Relaxed structures: P41212 SiO2(100) on F-43m GaSb(110)

3 cells of SiO2(100) on 4 of GaSb(110), with [011] along [1-10]; the film is strained by +2.9% and +0.7% in the plane and −0.4% along its normal. The learned potential PET-MAD placed the film on the substrate, for up to three pairs of terminations. DFT then relaxed up to 6 Å on each side of the interface, with the rest of the substrate held and the rest of the film rigid, and the same atoms of each slab alone.

The interface (44 Ga, 96 O, 44 Sb and 48 Si atoms), relaxed in r2SCAN+rVV10:
232
Lattice="8.6404 0 0 0 12.2194 0 0 0 56" pbc="T T F"
Sb 2.155 1.736 6.843
Sb 6.475 1.736 6.843
Sb 2.155 7.846 6.843
Sb 6.475 7.846 6.843
Ga 4.313 0.458 7.622
Ga 8.633 0.458 7.622
Ga 4.313 6.568 7.622
Ga 8.633 6.568 7.622
Ga 2.165 3.026 9.18
Ga 6.485 3.026 9.18
Ga 2.165 9.136 9.18
Ga 6.485 9.136 9.18
Sb 0.003 4.568 9.308
Sb 4.323 4.568 9.308
Sb 0.003 10.677 9.308
Sb 4.323 10.677 9.308
Sb 2.163 1.552 11.415
Sb 6.483 1.552 11.415
Sb 2.163 7.662 11.415
Sb 6.483 7.662 11.415
Ga 0.003 0.015 11.451
Ga 4.323 0.015 11.451
Ga 0.003 6.124 11.451
Ga 4.323 6.124 11.451
Ga 2.16 3.055 13.597
Ga 6.48 3.055 13.597
Sb 0 4.582 13.597
Sb 4.32 4.582 13.597
Ga 2.16 9.165 13.597
Ga 6.48 9.165 13.597
Sb 0 10.692 13.597
Sb 4.32 10.692 13.597
Ga 0 0 15.757
Ga 4.32 0 15.757
Sb 2.16 1.527 15.757
Sb 6.48 1.527 15.757
Ga 0 6.11 15.757
Ga 4.32 6.11 15.757
Sb 2.16 7.637 15.757
Sb 6.48 7.637 15.757
Ga 2.16 3.055 17.917
Ga 6.48 3.055 17.917
Sb 0 4.582 17.917
Sb 4.32 4.582 17.917
Ga 2.16 9.165 17.917
Ga 6.48 9.165 17.917
Sb 0 10.692 17.917
Sb 4.32 10.692 17.917
Ga 0 0 20.077
Ga 4.32 0 20.077
Sb 2.16 1.527 20.077
Sb 6.48 1.527 20.077
Ga 0 6.11 20.077
Ga 4.32 6.11 20.077
Sb 2.16 7.637 20.077
Sb 6.48 7.637 20.077
Ga 2.16 3.055 22.237
Ga 6.48 3.055 22.237
Sb 0 4.582 22.237
Sb 4.32 4.582 22.237
Ga 2.16 9.165 22.237
Ga 6.48 9.165 22.237
Sb 0 10.692 22.237
Sb 4.32 10.692 22.237
Ga 4.308 0.004 24.381
Sb 6.493 1.509 24.374
Ga 0.02 6.064 24.404
Ga 4.286 6.167 24.358
Sb 6.514 7.59 24.361
Sb 2.114 7.657 24.396
Ga 0.03 12.2 24.449
Sb 2.163 1.566 24.469
Sb 4.332 10.453 26.4
Ga 6.416 3.055 26.497
Sb 4.33 4.683 26.515
Ga 6.599 9.136 26.479
Ga 2.189 3.177 26.635
Sb 8.595 4.59 26.596
Ga 2.05 9.108 26.618
Sb 8.621 10.768 26.701
Ga 4.5 0.243 27.942
Sb 2.253 1.349 28.627
Ga 8.38 0.406 28.67
Ga 4.531 6.15 28.702
Sb 2.152 7.449 28.706
Sb 6.645 7.714 28.693
Sb 6.223 1.897 28.823
Ga 8.622 5.866 28.928
O 4.808 5.106 30.184
O 1.909 8.784 30.168
O 8.298 0.202 30.523
O 4.403 9.392 30.842
O 8.457 2.897 30.871
Si 8.481 4.528 30.939
Si 5.795 8.583 30.972
O 2.573 11.223 31.003
Si 2.703 0.614 31.109
Si 2.826 9.628 31.19
Si 8.618 1.406 31.53
Si 5.571 5.551 31.521
O 7.097 5.022 31.613
O 5.56 7.171 31.697
O 4.096 1.014 31.829
O 1.109 5.005 31.848
O 6.854 9.441 31.825
O 1.538 1.289 31.989
O 2.477 9.197 32.718
O 4.832 5.05 32.837
O 7.738 1.301 32.877
Si 4.415 1.122 33.425
Si 1.506 5.223 33.402
Si 7.363 9.432 33.37
O 0.01 8.463 33.489
O 1.995 6.754 33.631
O 7.836 10.94 33.711
O 5.603 0.089 33.762
O 4.822 2.626 33.829
Si 1.599 8.321 33.771
Si 7.203 0.19 33.917
O 2.645 4.169 33.858
Si 4.252 4.127 33.988
O 3.125 0.676 34.275
O 0.205 4.869 34.277
O 6.14 8.922 34.307
O 1.894 8.829 35.28
O 7.564 0.665 35.405
O 4.695 4.711 35.415
Si 2.668 0.623 35.817
Si 8.428 4.697 35.817
Si 5.548 8.77 35.817
O 1.377 1.572 36.016
O 7.137 5.645 36.016
O 4.257 9.718 36.016
O 7.974 3.179 36.132
O 5.094 7.253 36.132
O 2.213 11.326 36.132
Si 8.434 1.645 36.327
Si 5.554 5.718 36.327
Si 2.674 9.791 36.327
O 3.882 1.114 36.763
O 1.002 5.187 36.763
O 6.762 9.26 36.763
O 8.139 1.195 37.848
O 5.258 5.268 37.848
O 2.378 9.341 37.848
Si 4.401 1.237 38.285
Si 1.521 5.31 38.285
Si 7.281 9.383 38.285
O 5.69 0.285 38.483
O 2.809 4.358 38.483
O 8.57 8.431 38.483
O 4.857 2.753 38.602
O 1.977 6.826 38.602
O 7.737 10.899 38.602
Si 7.273 0.214 38.796
Si 4.393 4.287 38.796
Si 1.513 8.36 38.796
O 3.186 0.747 39.231
O 0.306 4.82 39.231
O 6.066 8.893 39.231
O 7.567 0.666 40.316
O 4.687 4.739 40.316
O 1.807 8.812 40.316
Si 2.668 0.623 40.753
Si 8.428 4.697 40.753
Si 5.548 8.77 40.753
O 1.377 1.572 40.952
O 7.137 5.645 40.952
O 4.257 9.718 40.952
O 7.974 3.179 41.068
O 5.094 7.253 41.068
O 2.213 11.326 41.068
Si 8.434 1.645 41.263
Si 5.554 5.718 41.263
Si 2.674 9.791 41.263
O 3.882 1.114 41.699
O 1.002 5.187 41.699
O 6.762 9.26 41.699
O 8.139 1.195 42.784
O 5.258 5.268 42.784
O 2.378 9.341 42.784
Si 4.401 1.237 43.221
Si 1.521 5.31 43.221
Si 7.281 9.383 43.221
O 5.69 0.285 43.419
O 2.809 4.358 43.419
O 8.57 8.431 43.419
O 4.857 2.753 43.538
O 1.977 6.826 43.538
O 7.737 10.899 43.538
Si 7.273 0.214 43.732
Si 4.393 4.287 43.732
Si 1.513 8.36 43.732
O 3.186 0.747 44.167
O 0.306 4.82 44.167
O 6.066 8.893 44.167
O 7.577 0.645 45.272
O 4.697 4.719 45.272
O 1.817 8.792 45.272
Si 2.701 0.622 45.699
Si 8.461 4.695 45.699
Si 5.581 8.768 45.699
O 1.399 1.567 45.907
O 7.16 5.64 45.907
O 4.28 9.713 45.907
O 7.971 3.175 45.974
O 5.091 7.248 45.974
O 2.211 11.321 45.974
Si 8.465 1.668 46.172
Si 5.585 5.741 46.172
Si 2.705 9.814 46.172
O 3.944 1.083 46.602
O 1.063 5.156 46.602
O 6.824 9.229 46.602
O 8.09 1.17 47.699
O 5.21 5.243 47.699
O 2.33 9.316 47.699
Si 4.257 4.065 48.128
Si 1.377 8.138 48.128
Si 7.138 12.211 48.128
Si 4.192 1.099 48.242
Si 1.312 5.172 48.242
Si 7.072 9.245 48.242
O 5.625 0.217 48.388
O 4.882 2.662 48.395
O 2.745 4.29 48.388
O 2.002 6.735 48.395
O 8.505 8.363 48.388
O 7.762 10.808 48.395
O 3.024 0.716 49.136
O 0.144 4.789 49.136
O 5.904 8.862 49.136

The strained slab of P41212 SiO2(100) alone (96 O and 48 Si atoms), relaxed in r2SCAN+rVV10:
144
Lattice="8.6404 0 0 0 12.2194 0 0 0 32" pbc="T T F"
O 7.463 0.416 6.764
O 4.588 4.486 6.767
O 1.705 8.56 6.763
O 7.929 3.085 7.337
O 5.047 7.156 7.334
O 2.17 11.23 7.334
O 1.302 1.547 7.388
O 7.063 5.623 7.39
O 4.182 9.693 7.389
Si 2.442 0.511 7.589
Si 8.246 1.445 7.562
Si 8.202 4.586 7.59
Si 5.367 5.517 7.563
Si 5.321 8.656 7.589
Si 2.486 9.591 7.562
O 3.846 1.036 8.065
O 0.967 5.109 8.066
O 6.726 9.179 8.065
O 8.15 1.309 9.217
O 5.271 5.382 9.217
O 2.389 9.455 9.217
Si 4.434 1.265 9.583
Si 1.555 5.338 9.585
Si 7.314 9.411 9.583
O 5.696 0.31 9.81
O 4.862 2.788 9.839
O 2.817 4.383 9.81
O 1.982 6.862 9.839
O 8.575 8.456 9.811
O 7.741 10.934 9.838
Si 7.292 0.256 10.076
Si 4.413 4.329 10.076
Si 1.531 8.402 10.076
O 3.182 0.775 10.498
O 0.303 4.849 10.498
O 6.062 8.922 10.498
O 7.575 0.635 11.625
O 4.695 4.708 11.625
O 1.815 8.782 11.625
Si 2.675 0.62 12.032
Si 8.435 4.693 12.032
Si 5.555 8.767 12.032
O 1.384 1.569 12.231
O 7.144 5.642 12.231
O 4.264 9.715 12.231
O 7.981 3.176 12.347
O 5.1 7.249 12.347
O 2.22 11.323 12.347
Si 8.441 1.641 12.542
Si 5.56 5.715 12.542
Si 2.68 9.788 12.542
O 3.888 1.11 12.978
O 1.008 5.184 12.978
O 6.769 9.257 12.978
O 8.145 1.191 14.063
O 5.265 5.264 14.063
O 2.385 9.338 14.063
Si 4.408 1.234 14.5
Si 1.528 5.307 14.5
Si 7.288 9.38 14.5
O 5.697 0.282 14.698
O 2.816 4.355 14.698
O 8.577 8.428 14.698
O 4.864 2.75 14.817
O 1.983 6.823 14.817
O 7.744 10.896 14.817
Si 7.28 0.211 15.011
Si 4.4 4.284 15.011
Si 1.52 8.357 15.011
O 3.193 0.744 15.446
O 0.313 4.817 15.446
O 6.073 8.89 15.446
O 7.574 0.663 16.531
O 4.694 4.736 16.531
O 1.814 8.809 16.531
Si 2.675 0.62 16.968
Si 8.435 4.693 16.968
Si 5.555 8.767 16.968
O 1.384 1.569 17.167
O 7.144 5.642 17.167
O 4.264 9.715 17.167
O 7.981 3.176 17.283
O 5.1 7.249 17.283
O 2.22 11.323 17.283
Si 8.441 1.641 17.478
Si 5.56 5.715 17.478
Si 2.68 9.788 17.478
O 3.888 1.11 17.914
O 1.008 5.184 17.914
O 6.769 9.257 17.914
O 8.145 1.191 18.999
O 5.265 5.264 18.999
O 2.385 9.338 18.999
Si 4.408 1.234 19.436
Si 1.528 5.307 19.436
Si 7.288 9.38 19.436
O 5.697 0.282 19.634
O 2.816 4.355 19.634
O 8.577 8.428 19.634
O 4.864 2.75 19.753
O 1.983 6.823 19.753
O 7.744 10.896 19.753
Si 7.28 0.211 19.947
Si 4.4 4.284 19.947
Si 1.52 8.357 19.947
O 3.193 0.744 20.382
O 0.313 4.817 20.382
O 6.073 8.89 20.382
O 7.584 0.642 21.486
O 4.704 4.715 21.486
O 1.824 8.789 21.486
Si 2.707 0.619 21.914
Si 8.468 4.692 21.914
Si 5.588 8.765 21.914
O 1.406 1.564 22.122
O 7.167 5.637 22.122
O 4.286 9.71 22.122
O 7.978 3.172 22.189
O 5.098 7.245 22.189
O 2.218 11.318 22.189
Si 8.472 1.665 22.387
Si 5.592 5.738 22.387
Si 2.712 9.811 22.387
O 3.95 1.079 22.817
O 1.07 5.153 22.817
O 6.831 9.226 22.817
O 8.097 1.167 23.914
O 5.217 5.24 23.914
O 2.336 9.313 23.914
Si 4.264 4.062 24.343
Si 1.384 8.135 24.343
Si 7.144 12.208 24.343
Si 4.199 1.096 24.457
Si 1.318 5.169 24.457
Si 7.079 9.242 24.457
O 5.632 0.214 24.603
O 4.889 2.659 24.61
O 2.752 4.287 24.603
O 2.009 6.732 24.61
O 8.512 8.36 24.603
O 7.769 10.805 24.61
O 3.031 0.713 25.351
O 0.151 4.786 25.351
O 5.911 8.859 25.351

The interface (44 Ga, 96 O, 44 Sb and 48 Si atoms), relaxed in r2SCAN+rVV10:
232
Lattice="8.6404 0 0 0 12.2194 0 0 0 57.6" pbc="T T F"
Sb 2.155 1.736 7.108
Sb 6.475 1.736 7.108
Sb 2.155 7.846 7.108
Sb 6.475 7.846 7.108
Ga 4.313 0.458 7.887
Ga 8.633 0.458 7.887
Ga 4.313 6.568 7.887
Ga 8.633 6.568 7.887
Ga 2.165 3.026 9.445
Ga 6.485 3.026 9.445
Ga 2.165 9.136 9.445
Ga 6.485 9.136 9.445
Sb 0.003 4.568 9.573
Sb 4.323 4.568 9.573
Sb 0.003 10.677 9.573
Sb 4.323 10.677 9.573
Ga 0.003 0.015 11.716
Ga 4.323 0.015 11.716
Sb 2.163 1.552 11.68
Sb 6.483 1.552 11.68
Ga 0.003 6.124 11.716
Ga 4.323 6.124 11.716
Sb 2.163 7.662 11.68
Sb 6.483 7.662 11.68
Ga 2.16 3.055 13.862
Ga 6.48 3.055 13.862
Sb 0 4.582 13.862
Sb 4.32 4.582 13.862
Ga 2.16 9.165 13.862
Ga 6.48 9.165 13.862
Sb 0 10.692 13.862
Sb 4.32 10.692 13.862
Ga 0 0 16.022
Ga 4.32 0 16.022
Sb 2.16 1.527 16.022
Sb 6.48 1.527 16.022
Ga 0 6.11 16.022
Ga 4.32 6.11 16.022
Sb 2.16 7.637 16.022
Sb 6.48 7.637 16.022
Ga 2.16 3.055 18.182
Ga 6.48 3.055 18.182
Sb 0 4.582 18.182
Sb 4.32 4.582 18.182
Ga 2.16 9.165 18.182
Ga 6.48 9.165 18.182
Sb 0 10.692 18.182
Sb 4.32 10.692 18.182
Ga 0 0 20.342
Ga 4.32 0 20.342
Sb 2.16 1.527 20.342
Sb 6.48 1.527 20.342
Ga 0 6.11 20.342
Ga 4.32 6.11 20.342
Sb 2.16 7.637 20.342
Sb 6.48 7.637 20.342
Ga 2.16 3.055 22.502
Ga 6.48 3.055 22.502
Sb 0 4.582 22.502
Sb 4.32 4.582 22.502
Ga 2.16 9.165 22.502
Ga 6.48 9.165 22.502
Sb 0 10.692 22.502
Sb 4.32 10.692 22.502
Sb 6.465 1.488 24.603
Ga 4.288 6.166 24.579
Sb 2.146 7.676 24.605
Ga 0.03 6.095 24.705
Sb 6.496 7.62 24.732
Ga 0.009 12.21 24.664
Ga 4.299 12.185 24.682
Sb 2.158 1.551 24.792
Ga 6.434 3.143 26.607
Sb 4.276 4.657 26.691
Ga 2.155 9.216 26.738
Sb 8.61 10.694 26.832
Sb 8.62 4.552 26.891
Sb 4.419 10.608 26.856
Ga 6.554 9.038 27.013
Ga 2.181 3.027 27.107
Ga 4.521 0.464 28.476
Sb 1.902 7.354 28.581
Ga 8.145 0.193 28.786
Ga 4.274 6.127 28.89
Sb 6.455 2.189 28.986
Sb 2.106 1.2 29.297
Ga 8.489 5.708 29.312
Sb 6.454 7.585 29.34
O 4.074 4.563 29.843
O 1.378 8.764 29.891
O 7.098 11.353 29.913
O 4.892 0.283 31.087
Si 6.361 11.771 31.27
Si 3.736 4.249 31.359
Si 1.022 8.476 31.424
Si 3.594 1.187 31.519
Si 0.773 5.336 31.584
O 2.165 4.511 31.671
Si 6.616 8.904 31.681
O 4.058 2.705 31.784
O 8.209 9.057 31.822
O 1.097 6.912 31.856
O 5.95 10.355 31.961
O 7.361 0.507 32.127
O 4.726 5.145 32.294
O 2.12 9.271 32.28
O 8.512 4.8 32.833
O 2.978 0.557 32.875
O 6.018 8.004 32.871
Si 8.007 0.778 33.587
O 8.49 2.316 33.797
Si 5.159 4.84 33.818
Si 2.431 9.062 33.842
O 0.655 12.035 33.816
O 6.373 3.794 33.957
Si 7.99 3.847 34.036
O 3.593 7.954 33.987
Si 2.248 12.023 34.116
Si 5.171 7.72 34.214
O 2.85 10.536 34.342
O 3.837 4.297 34.55
O 6.807 0.387 34.584
O 5.564 6.205 34.569
O 1.09 8.539 34.585
O 2.518 0.486 35.544
O 8.424 4.412 35.501
O 5.516 8.567 35.524
Si 6.281 0.278 36.091
Si 3.401 4.351 36.091
Si 0.521 8.424 36.091
O 4.99 1.226 36.289
O 2.11 5.299 36.289
O 7.87 9.372 36.289
O 2.947 2.834 36.406
O 0.067 6.907 36.406
O 5.827 10.98 36.406
Si 3.407 1.299 36.601
Si 0.527 5.372 36.601
Si 6.287 9.445 36.601
O 7.495 0.768 37.036
O 4.615 4.841 37.036
O 1.735 8.914 37.036
O 3.112 0.849 38.121
O 0.231 4.922 38.121
O 5.992 8.995 38.121
Si 8.014 0.891 38.559
Si 5.134 4.964 38.559
Si 2.254 9.037 38.559
O 6.423 4.012 38.757
O 3.543 8.085 38.757
O 0.663 12.159 38.757
O 8.47 2.407 38.875
O 5.59 6.481 38.875
O 2.71 10.554 38.875
Si 8.007 3.941 39.069
Si 5.126 8.014 39.069
Si 2.246 12.088 39.069
O 6.8 0.401 39.504
O 3.92 4.475 39.504
O 1.039 8.548 39.504
O 2.54 0.32 40.589
O 8.3 4.394 40.589
O 5.42 8.467 40.589
Si 6.281 0.278 41.027
Si 3.401 4.351 41.027
Si 0.521 8.424 41.027
O 4.99 1.226 41.225
O 2.11 5.299 41.225
O 7.87 9.372 41.225
O 2.947 2.834 41.342
O 0.067 6.907 41.342
O 5.827 10.98 41.342
Si 3.407 1.299 41.537
Si 0.527 5.372 41.537
Si 6.287 9.445 41.537
O 7.495 0.768 41.972
O 4.615 4.841 41.972
O 1.735 8.914 41.972
O 3.112 0.849 43.057
O 0.231 4.922 43.057
O 5.992 8.995 43.057
Si 8.014 0.891 43.495
Si 5.134 4.964 43.495
Si 2.254 9.037 43.495
O 6.423 4.012 43.693
O 3.543 8.085 43.693
O 0.663 12.159 43.693
O 8.47 2.407 43.811
O 5.59 6.481 43.811
O 2.71 10.554 43.811
Si 8.007 3.941 44.005
Si 5.126 8.014 44.005
Si 2.246 12.088 44.005
O 6.8 0.401 44.44
O 3.92 4.475 44.44
O 1.039 8.548 44.44
O 2.484 0.298 45.547
O 8.244 4.371 45.547
O 5.364 8.444 45.547
Si 6.134 0.258 45.89
Si 3.254 4.332 45.89
Si 0.374 8.405 45.89
O 4.909 1.283 46.013
O 2.029 5.356 46.013
O 7.789 9.43 46.013
O 2.786 2.823 46.159
O 8.547 6.896 46.159
O 5.667 10.969 46.159
Si 3.348 1.329 46.454
Si 0.468 5.402 46.454
Si 6.228 9.475 46.454
O 7.253 0.662 47.016
O 4.373 4.735 47.016
O 1.493 8.809 47.016
Si 8.5 1.022 47.891
Si 5.62 5.095 47.891
Si 2.74 9.168 47.891
O 3.189 0.972 48
O 0.308 5.045 48
O 6.069 9.118 48
O 6.602 3.938 48.224
O 3.722 8.011 48.224
O 0.842 12.084 48.224
O 0.104 2.494 48.284
O 5.864 6.567 48.284
O 2.984 10.64 48.284
Si 8.174 3.954 48.964
Si 5.293 8.027 48.964
Si 2.413 12.1 48.964
O 8.179 4.022 50.474
O 5.299 8.095 50.474
O 2.419 12.168 50.474

The strained slab of P41212 SiO2(100) alone (96 O and 48 Si atoms), relaxed in r2SCAN+rVV10:
144
Lattice="8.6404 0 0 0 12.2194 0 0 0 34.56" pbc="T T F"
O 3.929 4.122 6.849
O 0.788 8.646 6.887
O 6.619 10.21 8.17
Si 0.871 8.161 8.317
Si 3.89 3.988 8.35
O 1.355 6.524 8.578
O 4.377 2.436 8.948
O 2.337 4.031 9.1
O 8.101 8.127 9.241
Si 6.624 11.428 9.244
Si 1.265 5.15 9.254
O 5.097 12.047 9.277
O 7.596 0.507 9.36
O 4.747 4.939 9.39
O 1.936 8.896 9.363
Si 6.888 9.12 9.415
Si 4.124 1.024 9.486
O 5.583 8.362 9.987
O 0.07 4.834 10.24
O 2.849 0.699 10.331
O 7.019 10.415 10.482
Si 8.064 0.828 10.893
Si 5.158 4.867 10.929
Si 2.274 8.919 10.905
O 8.56 2.355 11.08
O 6.412 3.849 11.141
Si 8.002 3.849 11.343
O 3.427 7.86 11.331
O 2.759 10.435 11.31
O 0.609 12.04 11.299
Si 5.038 7.805 11.396
O 5.585 6.292 11.541
Si 2.19 11.916 11.467
O 6.752 0.567 11.805
O 3.883 4.344 11.787
O 0.98 8.537 11.795
O 8.38 4.38 12.815
O 5.488 8.556 12.755
O 2.591 0.292 12.893
Si 6.278 0.278 13.322
Si 3.398 4.351 13.322
Si 0.517 8.425 13.322
O 4.987 1.227 13.521
O 2.107 5.3 13.521
O 7.867 9.373 13.521
O 2.943 2.834 13.637
O 0.063 6.907 13.637
O 5.823 10.981 13.637
Si 3.403 1.3 13.832
Si 0.523 5.373 13.832
Si 6.283 9.446 13.832
O 7.492 0.768 14.268
O 4.611 4.842 14.268
O 1.731 8.915 14.268
O 3.108 0.849 15.353
O 0.228 4.923 15.353
O 5.988 8.996 15.353
Si 8.011 0.892 15.79
Si 5.131 4.965 15.79
Si 2.251 9.038 15.79
O 6.42 4.013 15.988
O 3.539 8.086 15.988
O 0.659 12.159 15.988
O 8.467 2.408 16.107
O 5.587 6.481 16.107
O 2.706 10.554 16.107
Si 8.003 3.942 16.301
Si 5.123 8.015 16.301
Si 2.243 12.088 16.301
O 6.796 0.402 16.736
O 3.916 4.475 16.736
O 1.036 8.548 16.736
O 2.537 0.321 17.821
O 8.297 4.394 17.821
O 5.417 8.467 17.821
Si 6.278 0.278 18.258
Si 3.398 4.351 18.258
Si 0.517 8.425 18.258
O 4.987 1.227 18.457
O 2.107 5.3 18.457
O 7.867 9.373 18.457
O 2.943 2.834 18.573
O 0.063 6.907 18.573
O 5.823 10.981 18.573
Si 3.403 1.3 18.768
Si 0.523 5.373 18.768
Si 6.283 9.446 18.768
O 7.492 0.768 19.204
O 4.611 4.842 19.204
O 1.731 8.915 19.204
O 3.108 0.849 20.289
O 0.228 4.923 20.289
O 5.988 8.996 20.289
Si 8.011 0.892 20.726
Si 5.131 4.965 20.726
Si 2.251 9.038 20.726
O 6.42 4.013 20.924
O 3.539 8.086 20.924
O 0.659 12.159 20.924
O 8.467 2.408 21.043
O 5.587 6.481 21.043
O 2.706 10.554 21.043
Si 8.003 3.942 21.237
Si 5.123 8.015 21.237
Si 2.243 12.088 21.237
O 6.796 0.402 21.672
O 3.916 4.475 21.672
O 1.036 8.548 21.672
O 2.48 0.298 22.779
O 8.24 4.371 22.779
O 5.36 8.444 22.779
Si 6.13 0.259 23.122
Si 3.25 4.332 23.122
Si 0.37 8.405 23.122
O 4.905 1.284 23.245
O 2.025 5.357 23.245
O 7.786 9.43 23.245
O 2.783 2.824 23.39
O 8.543 6.897 23.39
O 5.663 10.97 23.39
Si 3.345 1.329 23.686
Si 0.465 5.403 23.686
Si 6.225 9.476 23.686
O 7.25 0.663 24.248
O 4.369 4.736 24.248
O 1.489 8.809 24.248
Si 8.496 1.022 25.122
Si 5.616 5.095 25.122
Si 2.736 9.168 25.122
O 3.185 0.973 25.231
O 0.305 5.046 25.231
O 6.065 9.119 25.231
O 0.101 2.495 25.516
O 6.599 3.938 25.456
O 5.861 6.568 25.516
O 3.719 8.011 25.456
O 2.981 10.641 25.516
O 0.839 12.085 25.456
Si 8.17 3.954 26.195
Si 5.29 8.028 26.195
Si 2.41 12.101 26.195
O 8.175 4.022 27.705
O 5.295 8.096 27.705
O 2.415 12.169 27.705
